Relaxed crystal structures

ZnTi5N6 (C2/m), relaxed in PBEsol:
{"group": "C2/m", "cell": {"a": 5.168, "b": 8.939, "c": 5.169, "beta": 109.64}, "sites": [["Zn", "2a", 0, 0, 0], ["Ti", "2d", 0, 0.5, 0.5], ["Ti", "4g", 0, 0.3342, 0], ["Ti", "4h", 0, 0.1622, 0.5], ["N", "4i", 0.2532, 0, 0.7505], ["N", "8j", 0.2461, 0.3311, 0.7441]]}
